Relaxed structures: Bi(0001) on Al2O3(0001) (corundum structure)

The metal film is strained to fit the substrate, and the learned potential PET-MAD placed it. DFT then relaxed the substrate's upper half and the film's two nearest planes, with the rest of the film rigid.

The strained film alone (42 Bi atoms), relaxed in r2SCAN+rVV10:
42
Lattice="-11.8803 4.1154 0 2.3761 -12.3463 0 0 0 30.2812" pbc="T T F"
Bi -0.647 -10.244 15.129
Bi 0.026 -5.526 15.143
Bi -3.72 -2.586 15.136
Bi -7.434 0.363 15.131
Bi -4.393 -7.312 15.189
Bi -8.096 -4.345 15.191
Bi -11.189 3.309 15.191
Bi -1.649 -7.704 16.68
Bi -9.831 -6.49 16.701
Bi -5.383 -4.74 16.703
Bi -1.015 -2.989 16.684
Bi -9.133 -1.774 16.679
Bi -4.727 -0.038 16.669
Bi -8.468 2.881 16.703
Bi -3.366 -9.838 18.966
Bi 1.047 -8.074 18.966
Bi -7.1 -6.899 18.966
Bi -2.687 -5.135 18.966
Bi -6.421 -2.195 18.966
Bi -2.008 -0.431 18.966
Bi -10.155 0.744 18.966
Bi -0.65 -10.23 20.578
Bi -4.384 -7.29 20.578
Bi 0.028 -5.527 20.578
Bi -8.118 -4.351 20.578
Bi -3.705 -2.587 20.578
Bi -7.439 0.353 20.578
Bi -11.173 3.292 20.578
Bi -1.669 -7.682 22.977
Bi -9.815 -6.507 22.977
Bi -5.403 -4.743 22.977
Bi -0.99 -2.979 22.977
Bi -9.136 -1.803 22.977
Bi -4.724 -0.04 22.977
Bi -8.457 2.9 22.977
Bi -3.366 -9.838 24.59
Bi 1.047 -8.074 24.59
Bi -7.1 -6.899 24.59
Bi -2.687 -5.135 24.59
Bi -6.421 -2.195 24.59
Bi -2.008 -0.431 24.59
Bi -10.155 0.744 24.59

The substrate's slab alone (56 Al and 84 O atoms), relaxed in r2SCAN+rVV10:
140
Lattice="-11.8803 4.1154 0 2.3761 -12.3463 0 0 0 30.2812" pbc="T T F"
Al -2.378 -9.605 5.5
Al -9.506 -5.489 5.5
Al -4.754 -5.489 5.5
Al -0.002 -5.489 5.5
Al -7.13 -1.374 5.5
Al -2.378 -1.374 5.5
Al -9.506 2.741 5.5
O 1.5 -11.04 5.658
O -0.698 -9.644 5.659
O -7.935 -8.13 5.658
O -3.183 -8.13 5.658
O -5.628 -6.924 5.658
O -0.876 -6.924 5.658
O -7.827 -5.529 5.659
O -3.074 -5.529 5.659
O -10.311 -4.015 5.658
O -5.559 -4.015 5.658
O -0.807 -4.015 5.658
O -8.004 -2.809 5.658
O -3.252 -2.809 5.658
O -10.203 -1.413 5.659
O -5.45 -1.413 5.659
O -0.698 -1.413 5.659
O -7.935 0.101 5.658
O -3.183 0.101 5.658
O -10.38 1.307 5.658
O -5.628 1.307 5.658
O -7.827 2.702 5.659
Al -4.754 -8.233 6.536
Al -0.002 -8.233 6.536
Al -7.13 -4.117 6.536
Al -2.378 -4.117 6.536
Al -9.506 -0.002 6.536
Al -4.754 -0.002 6.536
Al -0.002 -0.002 6.536
Al -0.002 -10.976 6.803
Al -7.13 -6.861 6.803
Al -2.378 -6.861 6.803
Al -9.506 -2.745 6.803
Al -4.754 -2.745 6.803
Al -0.002 -2.745 6.803
Al -7.13 1.37 6.803
O -4.011 -9.51 7.804
O 0.741 -9.51 7.804
O -6.231 -8.235 7.804
O -1.479 -8.235 7.804
O -8.77 -6.95 7.804
O -4.017 -6.95 7.804
O 0.735 -6.95 7.804
O -6.387 -5.394 7.804
O -1.635 -5.394 7.804
O -8.607 -4.12 7.804
O -3.855 -4.12 7.804
O -6.394 -2.835 7.804
O -1.641 -2.835 7.804
O -8.763 -1.279 7.804
O -4.011 -1.279 7.804
O -10.983 -0.004 7.804
O -6.231 -0.005 7.804
O -1.479 -0.004 7.804
O -8.77 1.281 7.804
O -4.017 1.281 7.804
O -11.139 2.836 7.804
Al -2.376 -9.603 8.661
Al -9.504 -5.487 8.661
Al -4.752 -5.487 8.661
Al 0 -5.487 8.661
Al -7.128 -1.372 8.661
Al -2.376 -1.372 8.661
Al -9.504 2.744 8.661
Al -4.753 -8.231 9.115
Al 0 -8.231 9.115
Al -7.129 -4.116 9.115
Al -2.377 -4.116 9.115
Al -9.505 0 9.115
Al -4.753 -0.001 9.115
Al 0 -0.001 9.115
O 1.641 -10.887 9.988
O -0.898 -9.598 9.988
O -7.873 -8.326 9.988
O -3.121 -8.326 9.988
O -5.487 -6.771 9.988
O -0.735 -6.771 9.988
O -8.026 -5.482 9.988
O -3.274 -5.482 9.988
O -10.249 -4.21 9.988
O -5.497 -4.21 9.988
O -0.745 -4.21 9.988
O -7.863 -2.656 9.988
O -3.111 -2.656 9.988
O -10.402 -1.367 9.988
O -5.65 -1.367 9.988
O -0.898 -1.367 9.988
O -7.873 -0.095 9.988
O -3.121 -0.095 9.988
O -10.239 1.46 9.988
O -5.487 1.46 9.988
O -8.026 2.749 9.988
Al -0.001 -10.975 10.989
Al -7.129 -6.86 10.989
Al -2.377 -6.86 10.989
Al -9.505 -2.744 10.989
Al -4.753 -2.744 10.989
Al -0.001 -2.744 10.989
Al -7.129 1.371 10.989
Al -2.377 -9.604 11.26
Al -9.505 -5.488 11.26
Al -4.753 -5.488 11.26
Al -0.001 -5.488 11.26
Al -7.129 -1.373 11.26
Al -2.377 -1.373 11.26
Al -9.505 2.743 11.26
O -1.502 -10.912 12.133
O -3.948 -9.707 12.133
O 0.804 -9.707 12.133
O -6.434 -8.191 12.133
O -1.681 -8.191 12.133
O -8.63 -6.797 12.133
O -3.878 -6.797 12.133
O 0.874 -6.797 12.133
O -6.324 -5.592 12.133
O -1.572 -5.592 12.133
O -8.81 -4.076 12.133
O -4.058 -4.076 12.133
O 0.695 -4.076 12.133
O -6.254 -2.681 12.133
O -1.502 -2.681 12.133
O -8.7 -1.476 12.133
O -3.948 -1.476 12.133
O -6.434 0.039 12.133
O -1.681 0.039 12.133
O -8.63 1.434 12.133
O -11.076 2.639 12.133
Al -4.753 -8.232 12.281
Al -0.001 -8.232 12.281
Al -7.129 -4.116 12.281
Al -2.377 -4.116 12.281
Al -9.505 -0.001 12.281
Al -4.753 -0.001 12.281
Al -0.001 -0.001 12.281

The strained film alone (42 Bi atoms), relaxed in r2SCAN+rVV10:
42
Lattice="-11.8803 4.1154 0 2.3761 -12.3463 0 0 0 30.2812" pbc="T T F"
Bi -0.623 -10.233 14.557
Bi -4.357 -7.293 14.557
Bi 0.055 -5.53 14.557
Bi -8.091 -4.354 14.557
Bi -3.678 -2.59 14.557
Bi -7.412 0.35 14.557
Bi -11.146 3.289 14.557
Bi -1.641 -7.684 16.073
Bi -9.787 -6.508 16.073
Bi -5.374 -4.744 16.073
Bi -0.962 -2.98 16.073
Bi -9.108 -1.804 16.073
Bi -4.696 -0.041 16.073
Bi -8.429 2.899 16.073
Bi -3.344 -9.847 18.39
Bi 1.068 -8.084 18.39
Bi -7.078 -6.908 18.39
Bi -2.665 -5.144 18.39
Bi -6.399 -2.204 18.39
Bi -1.987 -0.441 18.39
Bi -10.133 0.735 18.39
Bi -0.629 -10.239 20.003
Bi -4.363 -7.3 20.003
Bi 0.05 -5.536 20.003
Bi -8.096 -4.36 20.003
Bi -3.684 -2.596 20.003
Bi -7.418 0.343 20.003
Bi -11.151 3.283 20.003
Bi -1.647 -7.692 22.401
Bi -9.794 -6.516 22.401
Bi -5.381 -4.752 22.401
Bi -0.968 -2.988 22.401
Bi -9.115 -1.812 22.401
Bi -4.702 -0.049 22.401
Bi -8.436 2.891 22.401
Bi -3.344 -9.847 24.014
Bi 1.068 -8.084 24.014
Bi -7.078 -6.908 24.014
Bi -2.665 -5.144 24.014
Bi -6.399 -2.204 24.014
Bi -1.987 -0.441 24.014
Bi -10.133 0.735 24.014
